Relaxed structures: Ia-3 Y2O3(110) on R3m RbIO3(11-20)

2 cells of Y2O3(110) on 6 of RbIO3(11-20), with [001] along [1-100]; the film is strained by +3.5% and +3.3% in the plane and −2.5% along its normal. The learned potential PET-MAD placed the film on the substrate, for up to three pairs of terminations. DFT then relaxed up to 6 Å on each side of the interface, with the rest of the substrate held and the rest of the film rigid, and the same atoms of each slab alone.

The interface (36 I, 228 O, 36 Rb and 80 Y atoms), relaxed in r2SCAN+rVV10:
380
Lattice="-8.9235 6.3239 0 -8.9632 -12.6478 0 0 0 50.4" pbc="T T F"
O -11.156 -10.907 6.934
O -15.611 -4.583 6.934
O -11.143 -4.583 6.934
O -6.675 -4.583 6.934
O -11.13 1.741 6.934
O -6.661 1.741 6.934
I -15.559 -6.052 7.994
I -11.091 -6.052 7.994
I -6.623 -6.052 7.994
I -11.078 0.272 7.994
I -6.609 0.272 7.994
I -2.141 0.272 7.994
Rb -13.396 -9.424 8.142
Rb -8.928 -9.424 8.142
O -13.761 -6.41 8.059
O -9.293 -6.41 8.059
O -4.825 -6.41 8.059
Rb -13.383 -3.1 8.142
Rb -8.915 -3.1 8.142
Rb -4.446 -3.1 8.142
O -9.28 -0.086 8.059
O -4.811 -0.086 8.059
O -0.343 -0.086 8.059
Rb -8.901 3.224 8.142
O -15.791 -5.24 9.614
O -11.323 -5.24 9.614
O -6.855 -5.24 9.614
O -11.31 1.084 9.614
O -6.841 1.084 9.614
O -2.373 1.084 9.614
O -11.268 -8.297 9.784
O -6.799 -8.297 9.784
O -11.255 -1.973 9.784
O -6.786 -1.973 9.784
O -2.318 -1.973 9.784
O -6.773 4.351 9.784
O -9.312 -9.658 11.215
I -11.135 -9.432 11.217
Rb -13.449 -6.386 11.227
Rb -8.98 -6.386 11.227
O -13.767 -3.334 11.215
O -9.299 -3.334 11.215
O -4.83 -3.334 11.215
I -15.59 -3.108 11.217
I -11.121 -3.108 11.217
I -6.653 -3.108 11.217
Rb -13.436 -0.062 11.227
Rb -8.967 -0.062 11.227
Rb -4.499 -0.062 11.227
O -9.286 2.99 11.215
O -4.817 2.99 11.215
I -11.108 3.216 11.217
I -6.64 3.216 11.217
Rb -8.954 6.262 11.227
O -11.282 -8.237 12.601
O -6.813 -8.237 12.601
O -11.269 -1.913 12.601
O -6.8 -1.913 12.601
O -2.332 -1.913 12.601
O -6.787 4.411 12.601
O -15.743 -5.075 12.999
O -11.275 -5.075 12.999
O -6.807 -5.075 12.999
O -11.262 1.249 12.999
O -6.794 1.249 12.999
O -2.325 1.249 12.999
Rb -8.956 -9.485 14.379
O -13.794 -6.456 14.379
O -9.326 -6.456 14.379
O -4.858 -6.456 14.379
I -15.597 -6.245 14.379
I -11.128 -6.245 14.379
I -6.66 -6.245 14.379
Rb -13.411 -3.161 14.379
Rb -8.943 -3.161 14.379
Rb -4.474 -3.161 14.379
O -9.313 -0.133 14.379
O -4.844 -0.133 14.379
O -0.376 -0.133 14.379
I -11.115 0.079 14.379
I -6.647 0.079 14.379
I -2.178 0.079 14.379
Rb -8.929 3.163 14.379
Rb -4.461 3.163 14.379
O -15.743 -5.075 15.758
O -11.275 -5.075 15.758
O -6.807 -5.075 15.758
O -11.262 1.249 15.758
O -6.794 1.249 15.758
O -2.325 1.249 15.758
O -11.282 -8.237 16.157
O -6.813 -8.237 16.157
O -11.269 -1.913 16.157
O -6.8 -1.913 16.157
O -2.332 -1.913 16.157
O -6.787 4.411 16.157
O -9.333 -9.618 17.536
I -11.135 -9.407 17.536
I -6.667 -9.407 17.536
Rb -13.418 -6.323 17.536
Rb -8.949 -6.323 17.536
Rb -4.481 -6.323 17.536
O -13.788 -3.295 17.536
O -9.319 -3.295 17.536
O -4.851 -3.295 17.536
I -11.122 -3.083 17.536
I -6.653 -3.083 17.536
I -2.185 -3.083 17.536
Rb -8.936 0.001 17.536
Rb -4.468 0.001 17.536
Rb 0.001 0.001 17.536
O -9.306 3.029 17.536
O -4.838 3.029 17.536
I -6.64 3.241 17.536
O -11.282 -8.237 18.915
O -6.813 -8.237 18.915
O -11.269 -1.913 18.915
O -6.8 -1.913 18.915
O -2.332 -1.913 18.915
O -6.787 4.411 18.915
O -15.743 -5.075 19.314
O -11.275 -5.075 19.314
O -6.807 -5.075 19.314
O -11.262 1.249 19.314
O -6.794 1.249 19.314
O -2.325 1.249 19.314
Rb -8.951 -9.478 20.642
O -4.811 -6.553 20.58
O -13.768 -6.507 20.64
O -0.336 -0.222 20.58
I -15.564 -6.266 20.679
I -11.133 -6.239 20.712
I -6.596 -6.236 20.694
Rb -4.557 -3.091 20.749
Rb -8.903 -3.041 20.68
I -11.137 0.115 20.732
I -2.134 0.059 20.661
Rb -8.925 3.091 20.673
Rb -4.499 3.132 20.721
O -9.309 -6.366 20.786
Rb -13.29 -3.184 20.829
O -4.814 -0.086 20.757
O -9.329 -0.046 20.753
I -6.629 0.136 20.769
O -6.579 -5.022 22.046
O -2.116 1.25 22.027
O -15.683 -5.11 22.084
O -11.39 -5.114 22.102
O -11.374 1.31 22.077
O -6.753 1.37 22.085
O -11.318 -8.427 22.326
O -2.07 -1.958 22.541
O -7.002 4.145 22.518
O -7.035 -1.71 22.617
O -6.75 -8.227 22.663
O -10.541 -2.365 22.857
Rb -8.866 -5.291 23.507
O -9.248 -9.717 23.635
Rb -0.076 -0.07 23.578
O -4.721 -2.416 23.736
Rb -9.058 0.065 23.764
Rb -3.967 0.391 23.777
I -2.417 -3.069 23.934
O -4.753 3.311 23.928
I -6.77 -9.485 23.968
I -10.827 -8.921 23.977
I -6.548 3.444 24.121
Rb -13.308 -6.132 24.239
Rb -5.152 -6.122 24.313
O -13.898 -3.265 24.326
I -6.42 -2.119 24.323
O -9.639 2.658 24.33
O -10.375 -7.243 24.54
I -11.135 -2.74 24.569
O -11.525 -0.947 24.789
O -6.401 -0.345 24.84
O -15.635 -7.584 24.947
O -9.411 -2.945 25.263
O -2.33 -1.877 25.299
O -7.134 -8.5 25.433
O -5.963 -2.369 26.401
O -11.94 -2.821 26.562
O -3.322 0.595 26.605
O -14.79 -5.261 26.727
O -3.395 -4.462 26.67
Y -10.114 2.721 26.744
O -12.396 -7.589 26.84
Y -10.202 -7.013 26.826
O -10.057 -9.146 26.897
O -8.285 -5.794 26.877
Y -7.821 -3.675 26.902
Y -11.914 -0.304 26.943
O -5.447 2.337 26.934
Y -12.256 -9.879 27.03
Y -16.379 -6.791 26.974
Y -14.318 -3.053 26.985
Y -5.482 0.098 26.989
O -5.119 -7.124 27.123
O -9.814 0.615 27.083
O -8.243 3.771 27.121
O -9.034 -12.208 28.178
Y -4.391 -3.205 28.18
Y -13.31 -6.238 28.305
O -9.007 -2.696 28.327
O -11.011 -5.654 28.381
O -2.151 -2.505 28.373
Y -2.308 -0.231 28.449
O -7.125 -8.844 28.481
Y -6.734 -6.567 28.476
O -7.074 0.606 28.525
O -6.489 -4.199 28.592
Y -11.194 -3.366 28.638
Y -6.805 2.898 28.557
O -15.331 -7.361 28.739
O -4.562 -0.927 28.741
Y -9.122 -9.984 28.752
Y -9.087 -0.423 28.846
O -11.448 -10.623 28.918
O -13.387 -3.916 28.858
O -11.336 -1.113 28.916
O -12.59 -7.209 30.228
Y -17.023 -6.777 30.233
O -3.707 -4.076 30.174
Y -8.018 -3.611 30.23
O -5.328 2.257 30.246
O -5.365 -7.223 30.256
O -8.105 -5.97 30.343
O -9.967 -8.601 30.416
Y -10.374 -6.344 30.443
Y -14.896 -3.123 30.392
Y -5.928 0.001 30.405
Y -10.403 3.155 30.412
O -8.13 3.519 30.395
O -1.359 -0.784 30.536
O -9.963 0.907 30.485
O -7.909 -10.819 30.553
O -10.235 -3.971 30.604
O -7.84 -1.322 30.602
Y -12.204 0.023 30.636
Y -12.208 -9.453 30.653
O -13.58 -4.221 31.914
O -4.637 -1.059 31.914
O -15.699 -7.109 31.989
Y -6.584 -6.322 31.998
O -6.755 -3.947 31.989
Y -6.564 3.164 31.998
O -11.098 -10.782 32.136
O -11.078 -1.296 32.136
Y -9.011 -9.693 32.222
Y -13.473 -6.528 32.224
Y -4.529 -3.366 32.224
Y -8.991 -0.207 32.222
O -6.923 -8.6 32.311
O -6.903 0.886 32.311
Y -11.417 -3.575 32.448
Y -2.473 -0.413 32.448
O -13.363 -8.837 32.534
O -11.246 -5.949 32.459
O -4.42 -5.675 32.534
O -2.302 -2.788 32.459
Y -14.737 -3.588 33.827
Y -5.793 -0.426 33.827
O -10.126 -8.585 33.881
O -7.723 -5.938 33.882
O -10.106 0.901 33.881
O -7.703 3.547 33.882
O -8.034 -10.78 33.99
Y -12.052 -9.906 34.05
Y -16.551 -6.718 34.048
Y -7.607 -3.557 34.048
O -8.014 -1.295 33.99
Y -12.032 -0.42 34.05
O -9.877 -3.921 34.105
O -0.934 -0.759 34.105
O -14.349 -5.819 34.215
O -12.648 -2.673 34.216
O -5.405 -2.657 34.215
O -3.705 0.489 34.216
Y -9.955 -6.312 34.269
Y -9.935 3.174 34.269
Y -8.871 -9.454 35.648
O -13.498 -9.025 35.562
O -6.58 -8.824 35.641
O -4.555 -5.863 35.562
Y -8.852 0.032 35.648
O -6.56 0.661 35.641
O -11.57 -5.7 35.781
O -2.627 -2.538 35.781
Y -6.767 -6.532 35.872
Y -11.232 -3.367 35.873
Y -2.289 -0.205 35.873
Y -6.748 2.954 35.872
O -10.911 -10.522 35.964
O -10.891 -1.037 35.964
O -15.902 -7.401 36.106
Y -13.61 -6.771 36.096
O -6.958 -4.239 36.106
Y -4.667 -3.609 36.096
O -8.983 -7.2 36.183
O -8.963 2.286 36.183
O -8.131 -10.403 37.532
Y -12.527 -9.911 37.477
O -9.815 -4.062 37.53
O -8.111 -0.917 37.532
O -0.872 -0.9 37.53
Y -12.507 -0.425 37.477
O -12.584 -2.815 37.64
O -3.641 0.347 37.64
Y -10.431 -6.317 37.696
Y -14.854 -3.179 37.7
Y -5.911 -0.017 37.7
Y -10.411 3.169 37.696
O -14.446 -5.444 37.754
O -5.502 -2.282 37.754
O -12.355 -7.638 37.864
O -5.815 -7.122 37.864
Y -16.669 -6.307 37.918
O -3.412 -4.476 37.864
Y -7.726 -3.145 37.918
O -5.795 2.363 37.864
O -9.109 -7.36 39.203
O -9.089 2.125 39.203
O -11.242 -10.273 39.276
Y -11.05 -3.153 39.294
O -11.222 -0.788 39.276
Y -2.107 0.009 39.294
O -15.568 -7.629 39.447
O -6.625 -4.467 39.447
Y -9.017 -9.699 39.491
Y -13.485 -6.533 39.51
Y -4.542 -3.371 39.51
Y -8.997 -0.213 39.491
O -11.403 -5.427 39.585
O -2.459 -2.265 39.585
Y -6.983 -6.749 39.705
Y -6.963 2.737 39.705
O -8.89 -12.005 39.836
O -6.798 -9.108 39.763
O -8.87 -2.519 39.836
O -6.779 0.378 39.763
Y -10.331 -6.715 41.148
O -12.247 -2.742 41.148
O -3.304 0.42 41.148
Y -10.311 2.77 41.148
O -12.486 -7.602 41.245
O -14.602 -5.418 41.216
O -3.542 -4.44 41.245
O -5.659 -2.256 41.216
Y -12.112 -9.858 41.363
Y -12.092 -0.373 41.363
O -9.912 -8.992 41.459
O -5.468 -7.104 41.451
Y -16.496 -6.754 41.465
O -8.18 -5.851 41.548
Y -7.552 -3.592 41.465
O -9.892 0.494 41.459
O -5.448 2.382 41.451
O -8.16 3.635 41.548
Y -14.532 -3.147 41.733
Y -5.589 0.015 41.733
O -9.047 -12.112 42.807
O -11.118 -5.571 42.818
O -9.027 -2.626 42.807
O -2.175 -2.409 42.818
Y -13.338 -6.182 42.873
Y -4.394 -3.02 42.873
Y -6.794 -6.518 43.013
Y -11.335 -3.349 43.02
Y -2.391 -0.187 43.02
Y -6.774 2.968 43.013
O -7.317 -8.739 43.089
O -15.081 -7.596 43.145
O -6.137 -4.435 43.145
O -7.297 0.747 43.089
Y -9.222 -10.038 43.183
Y -9.202 -0.552 43.183
O -11.353 -10.537 43.328
O -11.333 -1.051 43.328
O -13.385 -4.045 43.399
O -4.442 -0.883 43.399

The strained slab of Ia-3 Y2O3(110) alone (120 O and 80 Y atoms), relaxed in r2SCAN+rVV10:
200
Lattice="-8.9235 6.3239 0 -8.9632 -12.6478 0 0 0 30.24" pbc="T T F"
O -12.088 -2.778 6.744
O -3.145 0.384 6.744
O -14.814 -5.396 6.84
O -5.871 -2.234 6.841
O -12.319 -7.72 6.918
Y -10.218 -6.99 6.878
O -3.375 -4.559 6.918
Y -10.198 2.496 6.878
Y -12.061 -10.011 7.04
Y -16.425 -6.868 7.034
O -8.271 -5.825 7.018
Y -7.482 -3.706 7.034
Y -12.041 -0.526 7.04
O -8.251 3.661 7.018
O -9.877 -9.05 7.099
O -9.858 0.436 7.099
O -5.231 -7.27 7.178
Y -14.235 -3.228 7.183
Y -5.292 -0.065 7.183
O -5.212 2.216 7.178
O -8.954 -12.284 8.302
O -8.934 -2.798 8.302
Y -13.306 -6.4 8.354
Y -4.362 -3.238 8.354
O -11.004 -5.764 8.466
O -2.06 -2.603 8.466
O -7.064 -8.968 8.602
Y -6.766 -6.687 8.578
Y -11.161 -3.456 8.632
Y -2.218 -0.294 8.632
O -7.044 0.518 8.602
Y -6.747 2.799 8.578
O -15.352 -7.489 8.759
O -6.408 -4.327 8.759
Y -9.068 -10.021 8.898
Y -9.048 -0.535 8.898
O -11.355 -10.676 8.996
O -13.357 -4.074 8.988
O -11.335 -1.191 8.996
O -4.414 -0.912 8.987
O -12.594 -7.303 10.321
Y -16.963 -6.865 10.329
O -3.65 -4.141 10.321
Y -8.02 -3.703 10.329
O -5.34 -7.306 10.356
O -5.32 2.18 10.356
Y -10.368 -6.425 10.537
O -8.103 -6.056 10.463
Y -14.858 -3.216 10.521
Y -5.915 -0.053 10.521
Y -10.349 3.061 10.537
O -8.084 3.43 10.463
O -9.943 -8.672 10.556
O -9.923 0.814 10.556
O -7.862 -10.902 10.682
Y -12.198 -9.54 10.734
O -10.224 -4.038 10.676
O -7.843 -1.417 10.682
O -1.28 -0.876 10.676
Y -12.179 -0.054 10.734
O -13.559 -4.304 12.017
O -4.616 -1.142 12.017
O -15.677 -7.192 12.092
Y -6.563 -6.405 12.101
O -6.734 -4.03 12.092
Y -6.543 3.08 12.101
O -11.077 -10.865 12.239
O -11.057 -1.379 12.239
Y -8.99 -9.776 12.326
Y -13.452 -6.612 12.327
Y -4.508 -3.45 12.327
Y -8.97 -0.29 12.326
O -6.902 -8.683 12.414
O -6.882 0.802 12.414
O -13.342 -8.92 12.637
O -11.225 -6.033 12.562
O -4.399 -5.758 12.637
Y -11.396 -3.658 12.551
O -2.281 -2.871 12.562
Y -2.452 -0.496 12.551
Y -14.715 -3.672 13.93
Y -5.772 -0.51 13.93
O -10.105 -8.668 13.984
O -7.701 -6.022 13.985
O -10.085 0.818 13.984
O -7.682 3.464 13.985
O -8.013 -10.864 14.094
O -7.993 -1.378 14.094
Y -12.03 -9.989 14.153
Y -16.53 -6.802 14.151
O -9.856 -4.004 14.208
Y -7.586 -3.64 14.151
O -0.913 -0.842 14.208
Y -12.011 -0.503 14.153
O -14.328 -5.902 14.318
O -12.627 -2.756 14.319
O -5.384 -2.74 14.318
O -3.684 0.406 14.319
Y -9.934 -6.395 14.372
Y -9.914 3.09 14.372
O -13.477 -9.108 15.666
O -6.559 -8.908 15.744
O -4.534 -5.946 15.666
O -6.539 0.578 15.744
Y -8.85 -9.537 15.751
Y -8.831 -0.051 15.751
O -11.549 -5.783 15.884
O -2.606 -2.621 15.884
Y -6.746 -6.615 15.975
Y -11.211 -3.45 15.976
Y -2.268 -0.288 15.976
Y -6.727 2.871 15.975
O -10.89 -10.606 16.067
O -10.87 -1.12 16.067
O -15.881 -7.485 16.209
Y -13.589 -6.854 16.199
O -6.937 -4.323 16.209
Y -4.646 -3.692 16.199
O -8.962 -7.283 16.286
O -8.942 2.202 16.286
O -8.11 -10.486 17.635
Y -12.506 -9.994 17.58
O -9.794 -4.145 17.633
O -8.09 -1 17.635
O -0.851 -0.983 17.633
Y -12.486 -0.508 17.58
O -12.563 -2.898 17.744
O -3.619 0.264 17.744
Y -10.41 -6.4 17.799
Y -14.833 -3.262 17.803
Y -5.89 -0.1 17.803
Y -10.39 3.086 17.799
O -14.425 -5.527 17.857
O -5.481 -2.365 17.857
O -12.334 -7.722 17.967
O -5.794 -7.206 17.967
Y -16.648 -6.39 18.021
O -3.39 -4.56 17.967
Y -7.705 -3.228 18.021
O -5.774 2.28 17.967
O -9.088 -7.444 19.306
O -9.068 2.042 19.306
O -11.221 -10.357 19.379
Y -11.029 -3.236 19.397
O -11.201 -0.871 19.379
Y -2.085 -0.074 19.397
Y -8.995 -9.782 19.595
O -15.547 -7.712 19.55
Y -13.464 -6.617 19.613
O -6.604 -4.55 19.55
Y -4.521 -3.455 19.613
Y -8.976 -0.296 19.595
O -11.382 -5.511 19.688
O -2.438 -2.349 19.688
Y -6.962 -6.832 19.808
Y -6.942 2.653 19.808
O -8.869 -12.088 19.939
O -6.777 -9.191 19.867
O -8.849 -2.602 19.939
O -6.758 0.295 19.867
O -12.464 -7.685 21.349
Y -10.31 -6.799 21.251
O -14.581 -5.501 21.319
O -3.521 -4.523 21.349
O -12.226 -2.825 21.251
O -5.638 -2.339 21.319
O -3.283 0.337 21.251
Y -10.29 2.687 21.251
Y -12.091 -9.942 21.466
Y -12.071 -0.456 21.466
O -9.89 -9.075 21.562
O -5.447 -7.187 21.554
Y -16.475 -6.837 21.568
Y -7.531 -3.675 21.568
O -9.87 0.41 21.562
O -5.427 2.299 21.554
O -8.159 -5.934 21.652
O -8.139 3.552 21.652
Y -14.511 -3.23 21.836
Y -5.568 -0.068 21.836
O -9.026 -12.195 22.91
O -11.097 -5.655 22.921
O -9.006 -2.709 22.91
O -2.154 -2.493 22.921
Y -13.316 -6.265 22.976
Y -4.373 -3.103 22.976
Y -6.773 -6.601 23.116
Y -11.314 -3.433 23.123
Y -2.37 -0.271 23.123
Y -6.753 2.885 23.116
O -7.296 -8.822 23.192
O -15.059 -7.68 23.248
O -6.116 -4.518 23.248
O -7.276 0.664 23.192
Y -9.201 -10.121 23.287
Y -9.181 -0.635 23.287
O -11.332 -10.62 23.431
O -11.312 -1.134 23.431
O -13.364 -4.128 23.502
O -4.421 -0.966 23.502
